Relaxed structures: Cmce Ga(001) on I4/mmm K2HgO2(001)

5 cells of Ga(001) on 6 of K2HgO2(001), with [010] along [010]; the film is strained by +3.6% and +2.0% in the plane and −2.1% along its normal. The learned potential PET-MAD placed the film on the substrate, for up to three pairs of terminations. DFT then relaxed up to 6 Å on each side of the interface, with the rest of the substrate held and the rest of the film rigid, and the same atoms of each slab alone.

The interface (Ga60Hg18K36O36), relaxed in r2SCAN+rVV10:
150
Lattice="-7.7119 0 0 -3.856 -11.5679 0 0 0 46.08" pbc="T T F"
K -9.633 -9.637 6.739
K -5.777 -9.637 6.739
K -9.633 -5.781 6.739
K -5.777 -5.781 6.739
K -5.777 -1.925 6.739
K -1.921 -1.925 6.739
O -11.56 -11.565 7.16
O -7.704 -11.565 7.16
O -7.704 -7.709 7.16
O -3.848 -7.709 7.16
O -7.704 -3.853 7.16
O -3.848 -3.853 7.16
Hg -11.564 -11.565 9.135
Hg -7.708 -11.565 9.135
Hg -7.708 -7.709 9.135
Hg -3.852 -7.709 9.135
Hg -7.708 -3.853 9.135
Hg -3.852 -3.853 9.135
O -7.717 -7.713 11.106
O -3.861 -7.713 11.106
O -7.717 -3.857 11.106
O -3.861 -3.857 11.106
O -3.861 -0.001 11.106
O -0.005 -0.001 11.106
K -9.64 -9.64 11.491
K -5.784 -9.64 11.491
K -5.784 -5.784 11.491
K -1.928 -5.784 11.491
K -5.784 -1.928 11.491
K -1.928 -1.928 11.491
K -7.712 -7.712 13.73
K -3.856 -7.712 13.73
K -7.712 -3.856 13.73
K -3.856 -3.856 13.73
K -3.856 0 13.73
K 0 0 13.73
O -9.64 -9.64 14.121
O -5.784 -9.64 14.121
O -5.784 -5.784 14.121
O -1.928 -5.784 14.121
O -5.784 -1.928 14.121
O -1.928 -1.928 14.121
Hg -9.64 -9.64 16.108
Hg -5.784 -9.64 16.108
Hg -5.784 -5.784 16.108
Hg -1.928 -5.784 16.108
Hg -5.784 -1.928 16.108
Hg -1.928 -1.928 16.108
O -9.64 -9.64 18.094
O -5.784 -9.64 18.094
O -5.784 -5.784 18.094
O -1.928 -5.784 18.094
O -5.784 -1.928 18.094
O -1.928 -1.928 18.094
K -7.712 -7.712 18.485
K -3.856 -7.712 18.485
K -7.712 -3.856 18.485
K -3.856 -3.856 18.485
K -3.856 0 18.485
K 0 0 18.485
K -9.64 -9.64 20.724
K -5.784 -9.64 20.724
K -5.784 -5.784 20.724
K -1.928 -5.784 20.724
K -5.784 -1.928 20.724
K -1.928 -1.928 20.724
O -7.707 -11.544 20.991
O -7.706 -7.74 20.985
O -7.706 -3.868 21.001
O -3.851 -3.842 20.991
O -3.818 -7.69 21.526
O -7.683 -0.021 21.559
Hg -7.788 -7.696 22.952
Hg -3.889 -3.904 22.958
Hg -7.736 -3.771 22.967
Hg -3.929 -0.02 22.96
Hg -3.808 -7.644 23.494
Hg -7.701 -0.029 23.526
O -7.857 -7.645 24.899
O -3.934 -3.985 24.904
O -7.773 -3.665 24.913
O -4 -0.052 24.908
K -6.035 -9.608 25.446
K -5.998 -5.722 25.378
K -2.159 -1.973 25.435
O -3.916 -7.689 25.522
O -3.957 -11.53 25.56
K -9.517 -9.638 25.643
K -1.851 -5.488 25.607
K -5.723 -2.185 25.702
Ga -3.664 -7.452 27.45
Ga -7.644 -0.153 27.487
Ga -8.844 -7.379 28.313
Ga -4.735 -5.177 28.345
Ga -5.168 -0.121 28.405
Ga -7.407 -9.79 28.485
Ga -4.895 -9.452 28.5
Ga -7.283 -5.366 28.536
Ga -1.161 -2.172 28.539
Ga -3.605 -2.931 28.614
Ga -5.373 -11.503 30.124
Ga -5.304 -7.027 30.097
Ga -9.118 -4.341 30.065
Ga -9.251 -9.056 30.249
Ga -5.379 -1.986 30.188
Ga -7.813 -11.37 30.812
Ga -3.917 -9.257 30.847
Ga -7.768 -6.901 30.817
Ga -3.845 -4.683 30.795
Ga -7.734 -2.164 30.87
Ga -3.784 -2.302 32.238
Ga -11.508 -11.524 32.334
Ga -7.638 -9.219 32.343
Ga -3.785 -6.936 32.303
Ga -7.649 -4.621 32.27
Ga -9.12 -11.505 33.047
Ga -5.264 -9.192 33.047
Ga -9.12 -6.878 33.047
Ga -5.264 -4.564 33.047
Ga -1.408 -2.251 33.047
Ga -5.262 -11.496 34.495
Ga -9.118 -9.183 34.495
Ga -5.262 -6.869 34.495
Ga -9.118 -4.556 34.495
Ga -5.262 -2.242 34.495
Ga -7.654 -11.535 35.186
Ga -3.798 -9.222 35.186
Ga -7.654 -6.908 35.186
Ga -3.798 -4.594 35.186
Ga -7.654 -2.281 35.186
Ga -3.963 -11.438 36.8
Ga -7.819 -9.125 36.8
Ga -3.963 -6.811 36.8
Ga -7.819 -4.498 36.8
Ga -3.963 -2.184 36.8
Ga -9.221 -11.361 37.301
Ga -5.365 -9.047 37.301
Ga -9.221 -6.734 37.301
Ga -5.365 -4.42 37.301
Ga -1.509 -2.107 37.301
Ga -3.659 -9.891 39.23
Ga -7.515 -7.578 39.23
Ga -3.659 -5.264 39.23
Ga -7.515 -2.951 39.23
Ga -3.659 -0.637 39.23
Ga -8.815 -9.725 39.305
Ga -4.959 -7.411 39.305
Ga -8.815 -5.098 39.305
Ga -4.959 -2.784 39.305
Ga -1.103 -0.47 39.305

The strained slab of Cmce Ga(001) alone (Ga60), relaxed in r2SCAN+rVV10:
60
Lattice="-7.7119 0 0 -3.856 -11.5679 0 0 0 25.6" pbc="T T F"
Ga -7.521 -9.717 7.346
Ga -4.977 -9.566 7.327
Ga -3.665 -7.404 7.346
Ga -8.832 -7.253 7.327
Ga -7.521 -5.09 7.347
Ga -4.976 -4.939 7.326
Ga -3.665 -2.777 7.347
Ga -1.12 -2.625 7.327
Ga -7.521 -0.463 7.347
Ga -4.977 -0.311 7.327
Ga -5.442 -11.33 9.236
Ga -9.298 -9.017 9.236
Ga -5.442 -6.703 9.236
Ga -1.586 -4.389 9.236
Ga -5.442 -2.075 9.236
Ga -7.876 -11.38 9.803
Ga -4.021 -9.067 9.803
Ga -7.877 -6.754 9.803
Ga -4.021 -4.44 9.803
Ga -7.876 -2.126 9.803
Ga -11.523 -11.454 11.326
Ga -7.668 -9.14 11.326
Ga -3.811 -6.827 11.326
Ga -7.667 -4.513 11.326
Ga -3.811 -2.199 11.326
Ga -9.144 -11.427 12.075
Ga -5.288 -9.114 12.075
Ga -9.144 -6.8 12.075
Ga -5.288 -4.486 12.075
Ga -1.432 -2.173 12.075
Ga -5.287 -11.418 13.523
Ga -9.143 -9.105 13.523
Ga -5.287 -6.791 13.523
Ga -9.143 -4.478 13.523
Ga -5.287 -2.164 13.523
Ga -7.679 -11.457 14.214
Ga -3.823 -9.144 14.214
Ga -7.679 -6.83 14.214
Ga -3.823 -4.516 14.214
Ga -7.679 -2.203 14.214
Ga -3.988 -11.361 15.828
Ga -7.844 -9.047 15.828
Ga -3.988 -6.733 15.828
Ga -7.844 -4.42 15.828
Ga -3.988 -2.106 15.828
Ga -9.245 -11.283 16.329
Ga -5.389 -8.97 16.329
Ga -9.245 -6.656 16.329
Ga -5.389 -4.342 16.329
Ga -1.533 -2.029 16.329
Ga -3.684 -9.813 18.258
Ga -8.839 -9.647 18.333
Ga -7.54 -7.5 18.258
Ga -4.984 -7.333 18.333
Ga -3.684 -5.186 18.258
Ga -8.839 -5.019 18.333
Ga -7.54 -2.873 18.258
Ga -4.984 -2.706 18.333
Ga -3.684 -0.559 18.258
Ga -1.127 -0.392 18.333
